Relaxed structures from a DFT study of the etch step (*Si)3Si• + HCl(g) → (*Si)3SiCl + H(g) (the dangling bond taking Cl from HCl) on Si(111), with one H on each top Si atom

They can include metastable forms, forms that only their symmetry keeps from distorting, and reference structures, such as a clean host or a free molecule. Many lattices were held, and may come from another functional. Learned potentials proposed many of the starting structures, and made any amorphous part.

A slab (1 Cl, 18 H and 54 Si atoms, net moment 1 μB), relaxed in r2SCAN+rVV10 with the first 27 atoms held:
73
Lattice="11.531 0 0 -5.7655 9.9861 0 0 0 30" pbc="T T F"
H 1.922 1.11 6
H 5.765 1.11 6
H 9.609 1.11 6
H 0 4.438 6
H 3.844 4.438 6
H 7.687 4.438 6
H -1.922 7.767 6
H 1.922 7.767 6
H 5.766 7.767 6
Si 1.922 1.11 7.496
Si 5.765 1.11 7.496
Si 9.609 1.11 7.496
Si 0 4.438 7.496
Si 3.844 4.438 7.496
Si 7.687 4.438 7.496
Si -1.922 7.767 7.496
Si 1.922 7.767 7.496
Si 5.766 7.767 7.496
Si 0 0 8.28
Si 3.844 0 8.28
Si 7.687 0 8.28
Si -1.922 3.329 8.28
Si 1.922 3.329 8.28
Si 5.766 3.329 8.28
Si -3.844 6.657 8.28
Si 0 6.657 8.28
Si 3.844 6.657 8.28
Si 0 -0.001 10.628
Si -1.921 3.328 10.628
Si 1.924 3.33 10.632
Si 5.764 3.329 10.632
Si -3.842 6.658 10.624
Si -0.002 6.658 10.624
Si 3.844 6.655 10.633
Si -1.922 9.983 10.624
Si 1.923 9.985 10.628
Si 0.002 2.219 11.414
Si 3.844 2.212 11.414
Si 7.688 2.218 11.413
Si -1.921 5.548 11.411
Si 5.771 5.55 11.416
Si 1.918 5.55 11.415
Si -3.842 8.875 11.411
Si 0 8.875 11.41
Si 3.845 8.875 11.417
Si 0.001 2.219 13.765
Si 3.845 2.209 13.769
Si 7.689 2.219 13.764
Si -1.92 5.547 13.761
Si 1.916 5.553 13.771
Si 5.774 5.552 13.772
Si -3.845 8.876 13.761
Si 0.002 8.875 13.76
Si 3.845 8.875 13.768
Si 3.844 4.436 14.438
Si 1.921 1.106 14.528
Si 5.77 1.106 14.525
Si 9.611 1.109 14.525
Si -0.001 4.436 14.528
Si 7.693 4.436 14.528
Si -1.921 7.766 14.519
Si 1.923 7.77 14.532
Si 5.768 7.77 14.533
H 1.921 1.1 16.022
H 5.771 1.1 16.019
H 9.611 1.111 16.021
H -0.009 4.438 16.023
H 7.701 4.437 16.023
H -1.92 7.767 16.015
H 1.917 7.776 16.026
H 5.774 7.776 16.028
Cl 3.85 5.528 17.805
H 3.881 6.087 18.958

A slab (1 Cl, 18 H and 54 Si atoms, net moment 1 μB), relaxed in r2SCAN+rVV10 with the first 27 atoms held:
73
Lattice="11.531 0 0 -5.7655 9.9861 0 0 0 30" pbc="T T F"
H 1.922 1.11 6
H 5.765 1.11 6
H 9.609 1.11 6
H 0 4.438 6
H 3.844 4.438 6
H 7.687 4.438 6
H -1.922 7.767 6
H 1.922 7.767 6
H 5.766 7.767 6
Si 1.922 1.11 7.496
Si 5.765 1.11 7.496
Si 9.609 1.11 7.496
Si 0 4.438 7.496
Si 3.844 4.438 7.496
Si 7.687 4.438 7.496
Si -1.922 7.767 7.496
Si 1.922 7.767 7.496
Si 5.766 7.767 7.496
Si 0 0 8.28
Si 3.844 0 8.28
Si 7.687 0 8.28
Si -1.922 3.329 8.28
Si 1.922 3.329 8.28
Si 5.766 3.329 8.28
Si -3.844 6.657 8.28
Si 0 6.657 8.28
Si 3.844 6.657 8.28
Si -1.922 3.327 10.629
Si 1.92 3.326 10.627
Si 5.768 3.326 10.627
Si -3.842 6.658 10.628
Si -0.003 6.657 10.627
Si 3.844 6.658 10.628
Si -1.922 9.981 10.627
Si 1.922 9.984 10.628
Si 5.765 9.985 10.628
Si 0 2.217 11.416
Si 3.844 2.216 11.405
Si 7.689 2.216 11.416
Si -1.922 5.546 11.417
Si 1.922 5.546 11.407
Si 5.767 5.547 11.409
Si -3.845 8.876 11.418
Si 0.001 8.875 11.415
Si 3.844 8.876 11.417
Si 0 2.217 13.767
Si 3.844 2.204 13.754
Si 7.687 2.217 13.767
Si -1.923 5.545 13.768
Si 1.911 5.552 13.758
Si 5.776 5.552 13.76
Si -3.845 8.875 13.77
Si 0.001 8.874 13.765
Si 3.844 8.874 13.768
Si 1.921 1.109 14.534
Si 5.768 1.106 14.531
Si 9.61 1.107 14.528
Si -0.001 4.434 14.532
Si 3.843 4.434 14.476
Si 7.688 4.433 14.533
Si -1.921 7.765 14.528
Si 1.923 7.766 14.532
Si 5.764 7.767 14.535
H 1.933 1.119 16.028
H 5.76 1.103 16.025
H 9.611 1.109 16.022
H 0.001 4.435 16.026
H 7.686 4.434 16.027
H -1.918 7.765 16.022
H 1.919 7.759 16.026
H 5.767 7.764 16.029
Cl 3.851 4.434 16.565
H 4.198 5.094 19.314

A slab (1 Cl, 18 H and 54 Si atoms, net moment 1 μB), relaxed in r2SCAN+rVV10 with the first 27 atoms held:
73
Lattice="11.531 0 0 -5.7655 9.9861 0 0 0 30" pbc="T T F"
H 1.922 1.11 6
H 5.765 1.11 6
H 9.609 1.11 6
H 0 4.438 6
H 3.844 4.438 6
H 7.687 4.438 6
H -1.922 7.767 6
H 1.922 7.767 6
H 5.766 7.767 6
Si 1.922 1.11 7.496
Si 5.765 1.11 7.496
Si 9.609 1.11 7.496
Si 0 4.438 7.496
Si 3.844 4.438 7.496
Si 7.687 4.438 7.496
Si -1.922 7.767 7.496
Si 1.922 7.767 7.496
Si 5.766 7.767 7.496
Si 0 0 8.28
Si 3.844 0 8.28
Si 7.687 0 8.28
Si -1.922 3.329 8.28
Si 1.922 3.329 8.28
Si 5.766 3.329 8.28
Si -3.844 6.657 8.28
Si 0 6.657 8.28
Si 3.844 6.657 8.28
Si 0 0 10.628
Si 7.688 -0.001 10.628
Si -1.921 3.328 10.628
Si 1.922 3.328 10.631
Si 5.768 3.327 10.63
Si -3.838 6.661 10.625
Si -0.005 6.66 10.624
Si 3.844 6.658 10.631
Si -1.922 9.979 10.625
Si 0 2.218 11.416
Si 3.845 2.212 11.406
Si 7.69 2.217 11.415
Si -1.921 5.546 11.415
Si 1.918 5.55 11.405
Si 5.772 5.55 11.406
Si -3.844 8.877 11.416
Si 0.001 8.876 11.415
Si 3.845 8.877 11.415
Si 0.001 2.218 13.766
Si 3.845 2.199 13.761
Si 7.69 2.218 13.764
Si -1.92 5.548 13.765
Si 1.903 5.559 13.761
Si 5.786 5.558 13.762
Si -3.842 8.878 13.767
Si 0.001 8.877 13.765
Si 3.846 8.878 13.765
Si 3.845 4.439 14.379
Si 1.919 1.109 14.534
Si 5.773 1.108 14.531
Si 9.612 1.109 14.53
Si -0.003 4.434 14.532
Si 7.694 4.434 14.531
Si -1.92 7.767 14.528
Si 1.925 7.773 14.531
Si 5.767 7.772 14.532
H 1.928 1.112 16.027
H 5.766 1.111 16.025
H 9.611 1.109 16.024
H 0.004 4.44 16.026
H 7.688 4.438 16.024
H -1.919 7.767 16.022
H 1.923 7.765 16.024
H 5.767 7.764 16.026
H 3.812 4.306 16.639
Cl 3.785 4.2 17.955

A slab (1 Cl, 18 H and 54 Si atoms, net moment 1 μB), relaxed in r2SCAN+rVV10 with the first 27 atoms held:
73
Lattice="11.531 0 0 -5.7655 9.9861 0 0 0 30" pbc="T T F"
H 1.922 1.11 6
H 5.765 1.11 6
H 9.609 1.11 6
H 0 4.438 6
H 3.844 4.438 6
H 7.687 4.438 6
H -1.922 7.767 6
H 1.922 7.767 6
H 5.766 7.767 6
Si 1.922 1.11 7.496
Si 5.765 1.11 7.496
Si 9.609 1.11 7.496
Si 0 4.438 7.496
Si 3.844 4.438 7.496
Si 7.687 4.438 7.496
Si -1.922 7.767 7.496
Si 1.922 7.767 7.496
Si 5.766 7.767 7.496
Si 0 0 8.28
Si 3.844 0 8.28
Si 7.687 0 8.28
Si -1.922 3.329 8.28
Si 1.922 3.329 8.28
Si 5.766 3.329 8.28
Si -3.844 6.657 8.28
Si 0 6.657 8.28
Si 3.844 6.657 8.28
Si 0.001 0.001 10.627
Si 7.686 0 10.626
Si -1.921 3.329 10.628
Si 1.924 3.329 10.632
Si 5.765 3.328 10.632
Si -3.84 6.658 10.625
Si -0.002 6.658 10.623
Si 3.844 6.655 10.632
Si -1.921 9.983 10.624
Si 0.001 2.219 11.415
Si 3.844 2.213 11.416
Si 7.689 2.218 11.412
Si -1.92 5.547 11.414
Si 1.918 5.55 11.414
Si 5.771 5.549 11.413
Si -3.843 8.876 11.41
Si 0.001 8.875 11.41
Si 3.844 8.877 11.408
Si 0.002 2.219 13.765
Si 3.846 2.21 13.772
Si 7.689 2.218 13.761
Si -1.92 5.547 13.764
Si 5.776 5.544 13.77
Si 1.915 5.551 13.77
Si -3.836 8.879 13.761
Si 0.002 8.877 13.758
Si 3.837 8.881 13.757
Si 3.844 4.437 14.446
Si 1.92 1.108 14.532
Si 5.772 1.105 14.528
Si 9.611 1.11 14.525
Si -0.002 4.436 14.531
Si 7.696 4.432 14.531
Si -1.916 7.766 14.525
Si 1.921 7.769 14.527
Si 5.765 7.772 14.499
H 1.917 1.097 16.027
H 5.777 1.099 16.022
H 9.609 1.104 16.02
H -0.006 4.435 16.025
H 7.698 4.426 16.024
H -1.911 7.773 16.019
H 1.923 7.778 16.021
H 5.741 7.795 16.001
H 6.895 7.128 17.308
Cl 7.604 6.724 18.301

A slab (1 Cl, 18 H and 54 Si atoms, net moment 1 μB), relaxed in r2SCAN+rVV10 with the first 27 atoms held:
73
Lattice="11.531 0 0 -5.7655 9.9861 0 0 0 30" pbc="T T F"
H 1.922 1.11 6
H 5.765 1.11 6
H 9.609 1.11 6
H 0 4.438 6
H 3.844 4.438 6
H 7.687 4.438 6
H -1.922 7.767 6
H 1.922 7.767 6
H 5.766 7.767 6
Si 1.922 1.11 7.496
Si 5.765 1.11 7.496
Si 9.609 1.11 7.496
Si 0 4.438 7.496
Si 3.844 4.438 7.496
Si 7.687 4.438 7.496
Si -1.922 7.767 7.496
Si 1.922 7.767 7.496
Si 5.766 7.767 7.496
Si 0 0 8.28
Si 3.844 0 8.28
Si 7.687 0 8.28
Si -1.922 3.329 8.28
Si 1.922 3.329 8.28
Si 5.766 3.329 8.28
Si -3.844 6.657 8.28
Si 0 6.657 8.28
Si 3.844 6.657 8.28
Si 0 0 10.627
Si 7.688 -0.001 10.628
Si -1.922 3.328 10.628
Si 1.923 3.329 10.631
Si 5.765 3.329 10.632
Si -3.84 6.658 10.624
Si -0.003 6.658 10.622
Si 3.844 6.657 10.632
Si -1.921 9.981 10.622
Si 0.001 2.219 11.414
Si 3.845 2.211 11.409
Si 7.689 2.218 11.414
Si -1.921 5.547 11.412
Si 1.918 5.55 11.411
Si 5.771 5.551 11.414
Si -3.843 8.876 11.409
Si 0.001 8.875 11.41
Si 3.845 8.876 11.415
Si 0.001 2.218 13.764
Si 3.845 2.204 13.763
Si 7.689 2.219 13.763
Si -1.921 5.547 13.762
Si 1.914 5.552 13.766
Si 5.776 5.553 13.769
Si -3.843 8.876 13.758
Si 0.003 8.874 13.759
Si 3.846 8.875 13.766
Si 3.845 4.433 14.417
Si 1.921 1.105 14.526
Si 5.771 1.105 14.525
Si 9.611 1.109 14.525
Si -0.001 4.436 14.527
Si 7.693 4.436 14.529
Si -1.92 7.767 14.52
Si 1.924 7.769 14.529
Si 5.769 7.771 14.531
H 1.922 1.101 16.021
H 5.77 1.102 16.02
H 9.611 1.11 16.021
H -0.004 4.438 16.022
H 7.697 4.436 16.024
H -1.921 7.769 16.015
H 1.916 7.774 16.024
H 5.78 7.782 16.024
Cl 4.028 5.408 17.74
H 4.138 5.935 18.904

A slab (1 Cl, 17 H and 54 Si atoms), relaxed in r2SCAN+rVV10 with the first 27 atoms held:
72
Lattice="11.531 0 0 -5.7655 9.9861 0 0 0 30" pbc="T T F"
H 1.922 1.11 6
H 5.765 1.11 6
H 9.609 1.11 6
H 0 4.438 6
H 3.844 4.438 6
H 7.687 4.438 6
H -1.922 7.767 6
H 1.922 7.767 6
H 5.766 7.767 6
Si 1.922 1.11 7.496
Si 5.765 1.11 7.496
Si 9.609 1.11 7.496
Si 0 4.438 7.496
Si 3.844 4.438 7.496
Si 7.687 4.438 7.496
Si -1.922 7.767 7.496
Si 1.922 7.767 7.496
Si 5.766 7.767 7.496
Si 0 0 8.28
Si 3.844 0 8.28
Si 7.687 0 8.28
Si -1.922 3.329 8.28
Si 1.922 3.329 8.28
Si 5.766 3.329 8.28
Si -3.844 6.657 8.28
Si 0 6.657 8.28
Si 3.844 6.657 8.28
Si 0 0 10.628
Si -1.922 3.328 10.628
Si 1.921 3.327 10.627
Si 5.768 3.326 10.627
Si -3.841 6.658 10.627
Si -0.001 6.657 10.627
Si 3.845 6.659 10.627
Si -1.922 9.982 10.627
Si 1.922 9.985 10.628
Si 0 2.218 11.415
Si 3.845 2.217 11.406
Si 7.689 2.216 11.415
Si -1.921 5.546 11.416
Si 1.924 5.547 11.408
Si 5.768 5.547 11.406
Si -3.844 8.876 11.416
Si 0.002 8.875 11.415
Si 3.845 8.876 11.416
Si 0 2.217 13.765
Si 3.845 2.206 13.756
Si 7.688 2.219 13.765
Si -1.92 5.546 13.766
Si 1.915 5.55 13.759
Si 5.777 5.553 13.756
Si -3.843 8.876 13.766
Si 0.002 8.875 13.764
Si 3.845 8.876 13.766
Si 1.921 1.109 14.529
Si 5.77 1.107 14.529
Si 9.61 1.108 14.527
Si 0.001 4.433 14.529
Si 3.848 4.435 14.481
Si 7.691 4.436 14.53
Si -1.92 7.766 14.526
Si 1.924 7.766 14.529
Si 5.766 7.768 14.53
H 1.926 1.108 16.023
H 5.766 1.106 16.023
H 9.61 1.11 16.022
H 0 4.438 16.023
H 7.688 4.44 16.024
H -1.919 7.766 16.021
H 1.92 7.765 16.023
H 5.77 7.763 16.024
Cl 3.862 4.427 16.568
